Relaxed structures from a DFT study of interstitial H next to interstitial O in HfZrO4 (Pc); polar orthorhombic phase, Hf and Zr in alternate (001) planes, at a 3-fold site of O

They can include metastable forms, forms that only their symmetry keeps from distorting, and reference structures, such as a clean host or a free molecule. Many lattices were held, and may come from another functional. Learned potentials proposed many of the starting structures, and made any amorphous part.

A supercell with the defect (1 H, 16 Hf, 65 O and 16 Zr atoms, charge +1), relaxed in r2SCAN:
98
Lattice="10.5309 0 -0.0159 -0.0154 5.0511 10.1562 5.2654 -10.1022 -0.008" pbc="T T T"
Hf 8.02 -6.263 0.015
Hf 13.35 -6.233 -0.008
Hf 5.44 -3.89 0
Hf 10.689 -3.896 -0.01
O 5.901 -7.591 1.246
O 11.939 -5.249 1.25
O 4.028 -4.833 1.25
O 6.695 -0.191 1.248
O 1.409 -0.099 1.211
O 4.072 0.171 1.242
O 9.342 0.233 1.214
O 6.705 -5.159 1.271
O 9.319 -4.887 1.262
O 11.201 -7.952 1.817
O 5.943 -2.882 1.83
O 11.207 -2.869 1.803
O 3.292 -2.118 1.847
O 8.592 -2.13 1.809
O 8.537 -7.233 1.853
O 13.853 -7.184 1.858
Zr 10.383 -6.235 2.534
Zr 12.987 -3.856 2.495
Zr 7.765 -3.844 2.52
Zr 5.137 -1.194 2.537
Zr 10.387 -1.143 2.51
Zr 2.586 1.084 2.503
Zr 7.741 1.188 2.51
O 5.941 -8.054 2.616
Zr 5.069 -6.143 2.624
O 6.553 -5.27 3.832
O 11.77 -5.242 3.798
O 3.872 -4.833 3.809
O 9.17 -4.812 3.806
O 1.276 -0.207 3.824
O 6.518 -0.19 3.807
O 3.89 0.21 3.821
O 9.136 0.213 3.802
O 9.827 -2.155 4.347
O 12.467 -7.91 4.359
O 9.809 -7.225 4.395
O 7.185 -2.871 4.366
O 12.454 -2.882 4.357
O 4.558 -2.168 4.378
O 15.132 -7.162 4.536
O 2.079 2.08 4.615
H 2.795 1.567 5.022
Hf 13.326 -6.206 5.082
Hf 8.135 -6.086 5.109
Hf 5.443 -3.866 5.085
Hf 10.725 -3.852 5.051
Hf 2.802 -1.198 5.075
Hf 8.075 -1.178 5.058
Hf 10.644 1.124 5.093
Hf 5.498 1.181 5.081
O 6.675 -5.231 6.324
O 11.937 -5.232 6.327
O 9.326 -4.849 6.323
O 14.562 -4.844 6.313
O 6.679 -0.194 6.334
O 11.928 -0.198 6.325
O 4.018 0.236 6.315
O 9.298 0.188 6.335
O 5.929 -2.891 6.878
O 11.202 -2.889 6.893
O 3.291 -2.15 6.867
O 8.586 -2.167 6.858
O 5.937 2.149 6.906
O 11.176 2.103 6.934
O 3.292 2.914 6.933
O 8.529 2.891 6.92
Zr 15.607 -6.282 7.543
Zr 10.368 -6.246 7.62
Zr 7.74 -3.857 7.596
Zr 12.988 -3.856 7.594
Zr 5.076 -1.176 7.592
Zr 10.353 -1.192 7.628
Zr 7.721 1.169 7.638
Zr 2.453 1.181 7.655
O 6.495 -5.32 8.831
O 14.359 -4.914 8.829
O 11.749 -5.246 8.879
O 9.117 -4.866 8.878
O 6.457 -0.213 8.906
O 11.742 -0.207 8.894
O 3.848 0.171 8.895
O 9.084 0.16 8.905
O 7.153 -2.884 9.335
O 4.463 -2.253 9.325
O 12.421 -2.87 9.449
O 9.794 2.848 9.434
O 9.769 -2.201 9.457
O 1.91 2.152 9.493
O 7.153 2.18 9.453
O 4.53 2.861 9.459
Hf 5.378 -3.973 9.956
Hf 10.699 -3.884 10.126
Hf 2.796 3.864 10.134
Hf 8.053 3.864 10.134

A supercell with the defect (1 H, 16 Hf, 65 O and 16 Zr atoms, charge +1), relaxed in HSE06:
98
Lattice="10.5309 0 -0.0159 -0.0154 5.0511 10.1562 5.2654 -10.1022 -0.008" pbc="T T T"
Hf 8.016 -6.268 0.023
Hf 13.345 -6.236 0.001
Hf 5.44 -3.886 0.011
Hf 10.687 -3.892 0
Hf 8.066 -1.192 -0.011
O 5.895 -7.565 1.239
O 1.424 -0.085 1.216
O 9.354 0.219 1.224
O 11.95 -5.235 1.256
O 6.721 -5.143 1.274
O 9.332 -4.899 1.27
O 4.037 -4.841 1.258
O 6.709 -0.178 1.257
O 4.086 0.158 1.255
O 11.213 -7.935 1.804
O 8.551 -7.257 1.829
O 13.857 -7.199 1.846
O 5.958 -2.864 1.815
O 11.222 -2.851 1.789
O 3.306 -2.135 1.833
O 8.605 -2.148 1.794
Zr 10.38 -6.238 2.545
Zr 12.984 -3.853 2.506
Zr 7.764 -3.841 2.529
Zr 10.385 -1.146 2.52
Zr 2.596 1.075 2.509
Zr 7.738 1.192 2.523
O 5.983 -8.019 2.579
Zr 5.057 -6.147 2.635
Zr 5.138 -1.202 2.551
O 6.536 -5.257 3.837
O 11.755 -5.231 3.802
O 3.855 -4.847 3.815
O 9.155 -4.824 3.812
O 1.263 -0.196 3.824
O 6.505 -0.179 3.812
O 3.878 0.194 3.83
O 9.127 0.203 3.806
O 12.456 -7.901 4.346
O 7.174 -2.857 4.348
O 12.442 -2.871 4.342
O 9.817 -2.166 4.331
O 9.802 -7.237 4.376
O 4.547 -2.184 4.361
O 15.117 -7.181 4.506
O 2.076 2.083 4.599
H 2.783 1.571 5.012
Hf 13.326 -6.213 5.094
Hf 8.133 -6.089 5.121
Hf 5.443 -3.862 5.096
Hf 10.724 -3.849 5.06
Hf 2.8 -1.204 5.086
Hf 8.074 -1.183 5.067
Hf 10.644 1.125 5.103
Hf 5.497 1.186 5.094
O 6.691 -5.216 6.332
O 11.951 -5.218 6.336
O 9.338 -4.864 6.33
O 14.579 -4.861 6.322
O 6.693 -0.179 6.342
O 11.943 -0.185 6.332
O 4.033 0.219 6.326
O 9.313 0.175 6.344
O 8.598 -2.183 6.844
O 5.943 -2.872 6.863
O 11.215 -2.872 6.88
O 3.305 -2.17 6.853
O 11.191 2.124 6.915
O 5.951 2.168 6.895
O 3.306 2.897 6.918
O 8.545 2.872 6.907
Zr 15.605 -6.285 7.558
Zr 10.364 -6.249 7.633
Zr 7.739 -3.852 7.607
Zr 12.984 -3.851 7.605
Zr 5.074 -1.18 7.604
Zr 10.35 -1.196 7.639
Zr 7.72 1.172 7.649
Zr 2.452 1.183 7.662
O 6.476 -5.304 8.836
O 14.347 -4.919 8.838
O 11.733 -5.233 8.884
O 9.1 -4.88 8.884
O 6.441 -0.201 8.908
O 11.725 -0.193 8.896
O 9.069 0.148 8.908
O 3.831 0.159 8.899
O 7.141 -2.873 9.319
O 4.45 -2.263 9.31
O 12.407 -2.857 9.432
O 9.759 -2.214 9.436
O 7.142 2.193 9.436
O 4.519 2.848 9.444
O 9.783 2.837 9.419
O 1.898 2.165 9.473
Hf 5.37 -3.967 9.967
Hf 10.697 -3.878 10.138
Hf 2.794 3.856 10.143

A supercell with the defect (1 H, 16 Hf, 65 O and 16 Zr atoms, charge +1), relaxed in PBEsol:
98
Lattice="10.5309 0 -0.0159 -0.0154 5.0511 10.1562 5.2654 -10.1022 -0.008" pbc="T T T"
Hf 8.017 -6.267 0.016
Hf 13.349 -6.233 -0.007
Hf 5.44 -3.89 -0.001
Hf 10.687 -3.897 -0.012
O 5.897 -7.576 1.236
O 1.409 -0.092 1.219
O 9.343 0.233 1.223
O 6.703 -5.157 1.28
O 11.936 -5.248 1.257
O 9.317 -4.887 1.27
O 4.022 -4.827 1.255
O 6.696 -0.189 1.256
O 4.076 0.168 1.25
O 11.207 -7.946 1.811
O 8.546 -7.24 1.845
O 5.949 -2.875 1.824
O 11.212 -2.862 1.796
O 3.297 -2.12 1.846
O 8.596 -2.134 1.806
O 13.856 -7.185 1.857
Zr 10.38 -6.234 2.532
Zr 12.981 -3.856 2.493
Zr 7.762 -3.843 2.521
Zr 5.135 -1.194 2.537
Zr 10.384 -1.141 2.51
Zr 2.589 1.083 2.508
Zr 7.739 1.188 2.51
O 5.97 -8.024 2.606
Zr 5.063 -6.135 2.624
O 6.549 -5.264 3.837
O 11.766 -5.241 3.801
O 3.866 -4.83 3.814
O 9.167 -4.812 3.809
O 1.271 -0.204 3.826
O 6.516 -0.19 3.811
O 3.887 0.209 3.831
O 9.134 0.214 3.805
O 12.452 -2.883 4.349
O 9.826 -2.154 4.339
O 12.467 -7.912 4.353
O 9.808 -7.226 4.388
O 7.184 -2.871 4.36
O 4.558 -2.167 4.373
O 15.132 -7.163 4.523
O 2.081 2.075 4.609
Hf 10.724 -3.853 5.05
H 2.812 1.551 5.014
Hf 13.327 -6.207 5.08
Hf 8.133 -6.088 5.109
Hf 5.443 -3.865 5.085
Hf 2.802 -1.201 5.076
Hf 8.077 -1.178 5.057
Hf 10.646 1.124 5.094
Hf 5.501 1.182 5.083
O 6.673 -5.231 6.332
O 11.936 -5.233 6.334
O 9.326 -4.853 6.33
O 14.562 -4.846 6.32
O 6.679 -0.194 6.343
O 11.929 -0.198 6.334
O 4.018 0.235 6.324
O 9.3 0.185 6.344
O 5.933 -2.888 6.877
O 11.207 -2.886 6.888
O 3.296 -2.156 6.865
O 8.59 -2.174 6.853
O 11.181 2.108 6.929
O 5.943 2.153 6.904
O 3.297 2.907 6.927
O 8.535 2.883 6.912
Zr 15.601 -6.281 7.543
Zr 10.363 -6.246 7.619
Zr 7.737 -3.86 7.594
Zr 12.984 -3.859 7.593
Zr 5.071 -1.176 7.593
Zr 10.35 -1.193 7.628
Zr 7.72 1.166 7.639
Zr 2.45 1.179 7.654
O 6.493 -5.325 8.834
O 14.354 -4.914 8.832
O 11.746 -5.247 8.882
O 9.113 -4.868 8.882
O 6.453 -0.215 8.909
O 11.739 -0.208 8.898
O 3.844 0.168 8.898
O 9.08 0.157 8.909
O 7.153 -2.89 9.329
O 4.464 -2.251 9.324
O 12.421 -2.872 9.44
O 9.768 -2.201 9.448
O 7.153 2.178 9.447
O 9.792 2.849 9.426
O 1.909 2.149 9.488
O 4.528 2.861 9.452
Hf 5.378 -3.976 9.956
Hf 10.699 -3.884 10.125
Hf 2.795 3.862 10.135
Hf 8.053 3.862 10.135

A supercell with the defect (1 H, 16 Hf, 65 O and 16 Zr atoms, charge +1), relaxed in RPBE:
98
Lattice="10.5309 0 -0.0159 -0.0154 5.0511 10.1562 5.2654 -10.1022 -0.008" pbc="T T T"
Hf 8.023 -6.261 0.006
Hf 13.353 -6.234 -0.017
O 11.924 -5.263 1.246
O 4.015 -4.822 1.245
O 6.68 -0.204 1.243
O 1.394 -0.11 1.209
O 4.059 0.182 1.234
O 9.328 0.247 1.207
O 5.894 -7.596 1.25
O 6.69 -5.17 1.27
O 9.304 -4.874 1.257
O 11.189 -7.964 1.836
O 11.195 -2.879 1.821
O 8.581 -2.116 1.83
O 8.527 -7.221 1.877
O 13.842 -7.171 1.881
O 5.931 -2.894 1.852
O 3.281 -2.105 1.869
Zr 10.379 -6.233 2.522
Zr 12.982 -3.86 2.482
Zr 7.762 -3.843 2.509
Zr 5.133 -1.189 2.523
Zr 10.386 -1.137 2.497
Zr 2.578 1.087 2.496
Zr 7.74 1.185 2.496
O 5.918 -8.069 2.629
Zr 5.07 -6.137 2.617
O 6.562 -5.28 3.82
O 11.778 -5.256 3.787
O 3.879 -4.816 3.8
O 9.179 -4.799 3.793
O 1.283 -0.218 3.815
O 6.527 -0.205 3.795
O 3.899 0.227 3.808
O 9.142 0.225 3.791
O 9.827 -7.205 4.41
O 7.205 -2.895 4.383
O 12.474 -2.905 4.369
O 4.58 -2.144 4.395
O 9.847 -2.133 4.361
O 7.223 2.17 4.38
O 15.155 -7.137 4.563
O 2.091 2.066 4.627
Hf 10.724 -3.853 5.04
Hf 8.075 -1.179 5.047
H 2.813 1.544 5.025
Hf 13.324 -6.204 5.071
Hf 8.134 -6.085 5.097
Hf 5.441 -3.866 5.075
Hf 2.802 -1.199 5.065
Hf 10.641 1.124 5.088
Hf 5.5 1.18 5.07
O 6.656 -5.247 6.319
O 11.919 -5.247 6.323
O 9.312 -4.835 6.319
O 14.543 -4.828 6.308
O 6.662 -0.209 6.33
O 11.911 -0.212 6.322
O 9.281 0.201 6.333
O 3.999 0.252 6.308
O 5.917 -2.905 6.9
O 11.189 -2.901 6.912
O 8.575 -2.155 6.877
O 3.278 -2.137 6.884
O 5.924 2.135 6.926
O 8.516 2.9 6.939
O 11.164 2.086 6.961
O 3.279 2.926 6.955
Zr 15.603 -6.279 7.529
Zr 10.362 -6.244 7.608
Zr 7.736 -3.861 7.582
Zr 12.982 -3.861 7.581
Zr 5.072 -1.172 7.578
Zr 10.351 -1.188 7.617
Zr 2.451 1.176 7.647
Zr 7.717 1.164 7.628
O 6.507 -5.34 8.819
O 14.364 -4.906 8.813
O 11.758 -5.262 8.867
O 9.127 -4.851 8.866
O 6.468 -0.231 8.895
O 11.757 -0.227 8.886
O 3.862 0.185 8.884
O 9.097 0.174 8.894
O 7.177 -2.908 9.349
O 4.481 -2.235 9.331
O 12.444 -2.895 9.464
O 9.79 -2.177 9.473
O 1.933 2.126 9.513
O 7.175 2.156 9.469
O 4.552 2.883 9.475
O 9.817 2.872 9.451
Hf 5.382 -3.977 9.941
Hf 10.699 -3.887 10.114
Hf 5.425 1.159 10.146
Hf 10.674 1.153 10.134
Hf 2.796 3.865 10.125
Hf 8.054 3.865 10.124
